Relaxed structures from a DFT study of MoOCl4 adsorbed on bare RuAl(110)

They can include metastable forms and reference structures, such as a clean host or a free molecule. Learned potentials proposed many of the starting structures, and made any amorphous part.

A slab (Al32Cl4MoORu32), relaxed in r2SCAN+rVV10 with the first 32 atoms held:
70
Lattice="11.9071 0 0 -5.9535 8.4196 0 0 0 27" pbc="T T F"
Al 1.488 0 5
Al 4.465 0 5
Al 7.442 0 5
Al 10.419 0 5
Ru 0 2.105 5
Ru 2.977 2.105 5
Ru 5.954 2.105 5
Ru 8.93 2.105 5
Al -1.488 4.21 5
Al 1.488 4.21 5
Al 4.465 4.21 5
Al 7.442 4.21 5
Ru -2.977 6.315 5
Ru 0 6.315 5
Ru 2.977 6.315 5
Ru 5.954 6.315 5
Ru 0 0 7.105
Ru 2.977 0 7.105
Ru 5.954 0 7.105
Ru 8.93 0 7.105
Al -1.488 2.105 7.105
Al 1.488 2.105 7.105
Al 4.465 2.105 7.105
Al 7.442 2.105 7.105
Ru -2.977 4.21 7.105
Ru 0 4.21 7.105
Ru 2.977 4.21 7.105
Ru 5.954 4.21 7.105
Al -4.465 6.315 7.105
Al -1.488 6.315 7.105
Al 1.488 6.315 7.105
Al 4.465 6.315 7.105
Al 1.477 0.006 9.19
Al 4.473 0.012 9.187
Al 7.45 0.016 9.244
Al 10.424 0.014 9.23
Ru 0 2.107 9.181
Ru 2.972 2.114 9.198
Ru 5.956 2.096 9.197
Ru 8.927 2.104 9.2
Al -1.484 4.212 9.207
Al 1.487 4.21 9.223
Al 4.461 4.196 9.213
Al 7.43 4.203 9.211
Ru -2.979 6.321 9.188
Ru -0.02 6.323 9.169
Ru 2.992 6.314 9.189
Ru 5.974 6.312 9.17
Al 4.559 6.346 11.136
Al 1.432 6.371 11.12
Al 1.515 2.035 11.233
Al 4.439 2.051 11.248
Al -1.477 2.195 11.233
Ru -2.977 8.361 11.249
Al 7.438 2.12 11.264
Ru 5.915 4.158 11.322
Ru 8.911 4.227 11.283
Al -1.47 6.257 11.279
Al 7.418 6.308 11.28
Ru -0.022 0.04 11.385
Ru 5.95 0.019 11.39
Ru 0.076 4.185 11.369
Ru 2.943 4.232 11.476
Ru 3.036 8.362 11.481
O 4.233 5.365 12.708
Mo 2.831 6.492 13.34
Cl 1.388 4.356 13.49
Cl 4.516 8.361 13.451
Cl 0.517 7.682 13.608
Cl 2.755 6.607 15.638

A slab (Al32Cl4MoORu32), relaxed in r2SCAN+rVV10 with the first 32 atoms held:
70
Lattice="11.9071 0 0 -5.9535 8.4196 0 0 0 27" pbc="T T F"
Al 1.488 0 5
Al 4.465 0 5
Al 7.442 0 5
Al 10.419 0 5
Ru 0 2.105 5
Ru 2.977 2.105 5
Ru 5.954 2.105 5
Ru 8.93 2.105 5
Al -1.488 4.21 5
Al 1.488 4.21 5
Al 4.465 4.21 5
Al 7.442 4.21 5
Ru -2.977 6.315 5
Ru 0 6.315 5
Ru 2.977 6.315 5
Ru 5.954 6.315 5
Ru 0 0 7.105
Ru 2.977 0 7.105
Ru 5.954 0 7.105
Ru 8.93 0 7.105
Al -1.488 2.105 7.105
Al 1.488 2.105 7.105
Al 4.465 2.105 7.105
Al 7.442 2.105 7.105
Ru -2.977 4.21 7.105
Ru 0 4.21 7.105
Ru 2.977 4.21 7.105
Ru 5.954 4.21 7.105
Al -4.465 6.315 7.105
Al -1.488 6.315 7.105
Al 1.488 6.315 7.105
Al 4.465 6.315 7.105
Al 1.488 0.001 9.206
Al 4.474 0.006 9.204
Al 7.46 0.002 9.22
Al 10.409 0 9.229
Ru 0.018 2.096 9.183
Ru 2.988 2.107 9.173
Ru 5.959 2.109 9.198
Ru 8.898 2.108 9.192
Al -1.493 4.23 9.215
Al 1.472 4.22 9.213
Al 4.463 4.215 9.174
Al 7.443 4.237 9.194
Ru -2.968 6.328 9.184
Ru 0.005 6.32 9.203
Ru 2.976 6.323 9.202
Ru 5.947 6.335 9.19
Al 10.411 2.074 11.073
Al 1.529 2.097 11.216
Al 4.451 6.315 11.24
Al 7.436 6.284 11.228
Al 4.476 2.038 11.291
Al 7.431 2.083 11.31
Ru 3.005 4.165 11.277
Ru 5.902 4.207 11.258
Ru 8.863 4.263 11.321
Al 1.478 6.231 11.264
Al -1.491 6.311 11.275
Ru -2.989 8.395 11.278
Ru 0.032 8.389 11.279
Ru -0.071 4.172 11.379
Ru 8.95 0.01 11.492
Ru -5.901 8.366 11.46
O -0.742 2.708 12.797
Cl 8.367 3.026 13.445
Mo 10.353 1.274 13.567
Cl 2.648 8.038 13.842
Cl -5.598 8.377 13.818
Cl 10.266 1.614 15.857

A slab (Al32Cl4MoORu32), relaxed in r2SCAN+rVV10 with the first 32 atoms held:
70
Lattice="11.9071 0 0 -5.9535 8.4196 0 0 0 27" pbc="T T F"
Al 1.488 0 5
Al 4.465 0 5
Al 7.442 0 5
Al 10.419 0 5
Ru 0 2.105 5
Ru 2.977 2.105 5
Ru 5.954 2.105 5
Ru 8.93 2.105 5
Al -1.488 4.21 5
Al 1.488 4.21 5
Al 4.465 4.21 5
Al 7.442 4.21 5
Ru -2.977 6.315 5
Ru 0 6.315 5
Ru 2.977 6.315 5
Ru 5.954 6.315 5
Ru 0 0 7.105
Ru 2.977 0 7.105
Ru 5.954 0 7.105
Ru 8.93 0 7.105
Al -1.488 2.105 7.105
Al 1.488 2.105 7.105
Al 4.465 2.105 7.105
Al 7.442 2.105 7.105
Ru -2.977 4.21 7.105
Ru 0 4.21 7.105
Ru 2.977 4.21 7.105
Ru 5.954 4.21 7.105
Al -4.465 6.315 7.105
Al -1.488 6.315 7.105
Al 1.488 6.315 7.105
Al 4.465 6.315 7.105
Al 1.44 4.203 9.102
Al 7.439 0.009 9.188
Al 10.423 0.005 9.167
Ru 0.01 2.093 9.198
Ru 2.991 2.086 9.207
Ru 5.941 2.111 9.195
Ru 8.934 2.108 9.198
Al -1.468 4.199 9.225
Al 4.495 4.216 9.198
Al 7.431 4.211 9.206
Ru -2.983 6.296 9.178
Ru 0.014 6.323 9.2
Ru 5.938 6.308 9.218
Al -4.452 8.398 9.196
Al -1.489 8.389 9.204
Ru 2.987 6.309 9.26
Al -1.471 6.204 11.222
Ru -0.012 0.037 11.256
Ru 5.889 0.021 11.318
Ru 8.965 0.15 11.258
Al 1.523 1.979 11.303
Al 7.406 2.125 11.272
Al -1.409 2.226 11.313
Al 4.454 2.152 11.266
Ru 2.898 4.141 11.263
Ru 0.208 4.206 11.321
Ru 8.898 4.21 11.281
Al -4.463 6.339 11.267
Al 4.461 6.429 11.348
Al 1.485 6.495 11.274
Ru -2.919 8.328 11.33
Ru 5.935 4.23 11.444
Cl 4.464 0.741 13.207
O 4.082 6.413 13.225
Mo 3.768 4.655 13.332
Cl 1.105 5.447 13.384
Cl 5.965 3.934 13.823
Cl 2.944 3.365 15.054

A slab (Al32Cl4MoORu32), relaxed in rev-vdW-DF2 with the first 32 atoms held:
70
Lattice="11.9714 0 0 -5.9857 8.465 0 0 0 27.1458" pbc="T T F"
Al 1.496 0 5.027
Al 4.489 0 5.027
Al 7.482 0 5.027
Al 10.475 0 5.027
Ru 0 2.116 5.027
Ru 2.993 2.116 5.027
Ru 5.986 2.116 5.027
Ru 8.978 2.116 5.027
Al -1.496 4.233 5.027
Al 1.496 4.233 5.027
Al 4.489 4.233 5.027
Al 7.482 4.233 5.027
Ru -2.993 6.349 5.027
Ru 0 6.349 5.027
Ru 2.993 6.349 5.027
Ru 5.986 6.349 5.027
Ru 0 0 7.143
Ru 2.993 0 7.143
Ru 5.986 0 7.143
Ru 8.978 0 7.143
Al -1.496 2.116 7.143
Al 1.496 2.116 7.143
Al 4.489 2.116 7.143
Al 7.482 2.116 7.143
Ru -2.993 4.233 7.143
Ru 0 4.233 7.143
Ru 2.993 4.233 7.143
Ru 5.986 4.233 7.143
Al -4.489 6.349 7.143
Al -1.496 6.349 7.143
Al 1.496 6.349 7.143
Al 4.489 6.349 7.143
Al 4.511 0.001 9.25
Ru 0.013 2.118 9.215
Ru 2.99 2.116 9.233
Ru 5.97 2.125 9.211
Ru 8.989 2.11 9.235
Al 4.482 4.237 9.245
Ru 5.988 6.334 9.228
Ru -2.988 6.353 9.248
Ru 2.983 6.357 9.246
Al 4.494 8.446 9.243
Al -4.504 8.462 9.241
Al 1.487 4.238 9.257
Al 7.504 4.241 9.28
Al -1.509 4.252 9.286
Ru -0.006 6.344 9.252
Al 1.483 8.449 9.265
Al 7.428 2.105 11.185
Al -1.42 2.182 11.197
Ru 2.991 0.07 11.307
Ru 2.985 4.203 11.327
Al 1.513 6.319 11.344
Al 4.481 6.277 11.324
Al -4.462 6.433 11.295
Al -1.512 6.438 11.332
Al 1.465 2.144 11.356
Al 4.521 2.148 11.357
Ru -0.064 4.282 11.427
Ru 6.049 4.275 11.393
Ru 5.968 8.414 11.35
Ru 3.039 8.463 11.417
Ru 0.048 8.459 11.45
Ru 8.953 4.17 11.685
O 10.219 1.078 12.727
Mo 8.769 2.046 13.46
Cl 7.22 4.119 13.525
Cl -1.371 3.97 13.554
Cl 6.737 0.613 13.712
Cl 8.666 2.095 15.765

A slab (Al32Cl4MoORu32), relaxed in vdW-DF2 with the first 32 atoms held:
70
Lattice="12.2309 0 0 -6.1155 8.6486 0 0 0 27.7344" pbc="T T F"
Al 1.528 0 5.136
Al 4.586 0 5.136
Al 7.644 0 5.136
Al 10.702 0 5.136
Ru 0 2.162 5.136
Ru 3.058 2.162 5.136
Ru 6.116 2.162 5.136
Ru 9.173 2.162 5.136
Al -1.529 4.324 5.136
Al 1.529 4.324 5.136
Al 4.586 4.324 5.136
Al 7.644 4.324 5.136
Ru -3.058 6.487 5.136
Ru 0 6.487 5.136
Ru 3.058 6.487 5.136
Ru 6.116 6.487 5.136
Ru 0 0 7.298
Ru 3.058 0 7.298
Ru 6.116 0 7.298
Ru 9.173 0 7.298
Al -1.528 2.162 7.298
Al 1.529 2.162 7.298
Al 4.586 2.162 7.298
Al 7.644 2.162 7.298
Ru -3.058 4.324 7.298
Ru 0 4.324 7.298
Ru 3.058 4.324 7.298
Ru 6.116 4.324 7.298
Al -4.586 6.487 7.298
Al -1.528 6.487 7.298
Al 1.529 6.487 7.298
Al 4.586 6.487 7.298
Ru 0.001 2.159 9.443
Ru 3.051 2.161 9.424
Ru 6.086 2.163 9.415
Al 1.53 4.322 9.425
Al 4.587 4.335 9.428
Ru -3.055 6.471 9.447
Ru 0.004 6.492 9.434
Ru 3.056 6.5 9.44
Ru 6.114 6.472 9.436
Al -4.584 8.64 9.418
Al 7.643 0.001 9.472
Ru 9.204 2.168 9.456
Al -1.54 4.331 9.468
Al 7.641 4.336 9.482
Al -1.517 8.639 9.452
Al 4.581 8.643 9.457
Al 7.586 2.253 11.388
Ru 3.034 0.016 11.559
Al 4.566 2.127 11.568
Al -1.413 2.212 11.629
Al 1.529 2.183 11.61
Ru 3.068 4.312 11.557
Ru 0.041 4.37 11.565
Al 7.664 6.444 11.573
Al 1.574 6.491 11.564
Al 4.566 6.495 11.573
Al -1.501 6.56 11.573
Ru -6.051 8.588 11.556
Ru 6.163 0.005 11.715
Ru 9.209 0.022 11.666
Ru -2.997 4.34 11.745
Ru 6.056 4.361 11.682
O 10.042 1.408 13.173
Mo 8.476 2.13 13.94
Cl 6.72 0.244 14.13
Cl 6.389 3.704 14.089
Cl -2.491 4.263 14.174
Cl 8.401 1.961 16.293

A slab (Al32Cl4MoORu32), relaxed in rev-vdW-DF2 with the first 32 atoms held:
70
Lattice="11.9714 0 0 -5.9857 8.465 0 0 0 27.1458" pbc="T T F"
Al 1.496 0 5.027
Al 4.489 0 5.027
Al 7.482 0 5.027
Al 10.475 0 5.027
Ru 0 2.116 5.027
Ru 2.993 2.116 5.027
Ru 5.986 2.116 5.027
Ru 8.978 2.116 5.027
Al -1.496 4.233 5.027
Al 1.496 4.233 5.027
Al 4.489 4.233 5.027
Al 7.482 4.233 5.027
Ru -2.993 6.349 5.027
Ru 0 6.349 5.027
Ru 2.993 6.349 5.027
Ru 5.986 6.349 5.027
Ru 0 0 7.143
Ru 2.993 0 7.143
Ru 5.986 0 7.143
Ru 8.978 0 7.143
Al -1.496 2.116 7.143
Al 1.496 2.116 7.143
Al 4.489 2.116 7.143
Al 7.482 2.116 7.143
Ru -2.993 4.233 7.143
Ru 0 4.233 7.143
Ru 2.993 4.233 7.143
Ru 5.986 4.233 7.143
Al -4.489 6.349 7.143
Al -1.496 6.349 7.143
Al 1.496 6.349 7.143
Al 4.489 6.349 7.143
Al 1.452 4.225 9.15
Al 7.479 0.007 9.233
Al 10.478 0.005 9.205
Ru 5.974 2.123 9.24
Ru 8.98 2.124 9.247
Al 4.52 4.24 9.246
Al 7.464 4.235 9.248
Ru -3 6.329 9.229
Ru 0.015 6.356 9.248
Al -4.474 8.445 9.24
Al -1.499 8.433 9.24
Ru 0.008 2.107 9.25
Ru 3.007 2.097 9.252
Al -1.472 4.223 9.269
Ru 3.003 6.341 9.314
Ru 5.97 6.343 9.271
Ru -0.017 0.038 11.295
Ru 5.912 0.014 11.347
Ru 9.019 0.154 11.297
Al 4.48 2.162 11.332
Ru 2.916 4.157 11.31
Ru 8.939 4.23 11.316
Al -1.473 6.228 11.307
Al 1.539 1.987 11.389
Al 7.438 2.129 11.355
Al -1.418 2.241 11.403
Ru 0.212 4.225 11.37
Al -4.493 6.375 11.36
Al 1.498 6.535 11.364
Al 4.481 6.466 11.434
Ru -2.931 8.368 11.37
Ru 5.965 4.252 11.493
Cl 4.494 0.71 13.276
O 4.101 6.421 13.329
Mo 3.779 4.655 13.409
Cl 1.114 5.425 13.473
Cl 5.988 3.924 13.879
Cl 2.964 3.329 15.115

A slab (Al32Cl4MoORu32), relaxed in vdW-DF2 with the first 32 atoms held:
70
Lattice="12.2309 0 0 -6.1155 8.6486 0 0 0 27.7344" pbc="T T F"
Al 1.528 0 5.136
Al 4.586 0 5.136
Al 7.644 0 5.136
Al 10.702 0 5.136
Ru 0 2.162 5.136
Ru 3.058 2.162 5.136
Ru 6.116 2.162 5.136
Ru 9.173 2.162 5.136
Al -1.529 4.324 5.136
Al 1.529 4.324 5.136
Al 4.586 4.324 5.136
Al 7.644 4.324 5.136
Ru -3.058 6.487 5.136
Ru 0 6.487 5.136
Ru 3.058 6.487 5.136
Ru 6.116 6.487 5.136
Ru 0 0 7.298
Ru 3.058 0 7.298
Ru 6.116 0 7.298
Ru 9.173 0 7.298
Al -1.528 2.162 7.298
Al 1.529 2.162 7.298
Al 4.586 2.162 7.298
Al 7.644 2.162 7.298
Ru -3.058 4.324 7.298
Ru 0 4.324 7.298
Ru 3.058 4.324 7.298
Ru 6.116 4.324 7.298
Al -4.586 6.487 7.298
Al -1.528 6.487 7.298
Al 1.529 6.487 7.298
Al 4.586 6.487 7.298
Al 10.717 0.017 9.419
Ru 0.008 2.159 9.434
Ru 9.171 2.163 9.423
Al 1.489 4.316 9.371
Al 4.622 4.328 9.43
Al 7.63 4.322 9.434
Ru -3.074 6.473 9.406
Al -4.573 8.632 9.425
Al 1.511 8.648 9.437
Ru 3.069 2.148 9.461
Ru 6.1 2.161 9.459
Al -1.516 4.309 9.451
Ru 0.008 6.49 9.472
Ru 3.097 6.488 9.487
Ru 6.099 6.475 9.477
Al -1.523 8.618 9.47
Ru 0.049 0.088 11.544
Ru 9.168 0.141 11.537
Al 4.583 2.209 11.546
Ru 9.136 4.305 11.547
Al -1.583 6.391 11.527
Al 1.585 6.562 11.55
Al -1.48 2.232 11.626
Al 1.57 2.152 11.614
Al 7.602 2.168 11.577
Ru 0.105 4.293 11.585
Ru 3.053 4.334 11.626
Al -4.583 6.499 11.579
Ru -3.046 8.559 11.615
Al 4.612 6.715 11.682
Ru -0.029 8.638 11.659
Ru 6.092 4.337 11.761
Cl 4.519 0.898 13.576
Cl 0.158 6.223 13.552
O 4.274 6.636 13.608
Mo 4.13 4.829 13.674
Cl 6.32 3.94 14.294
Cl 2.895 3.837 15.393
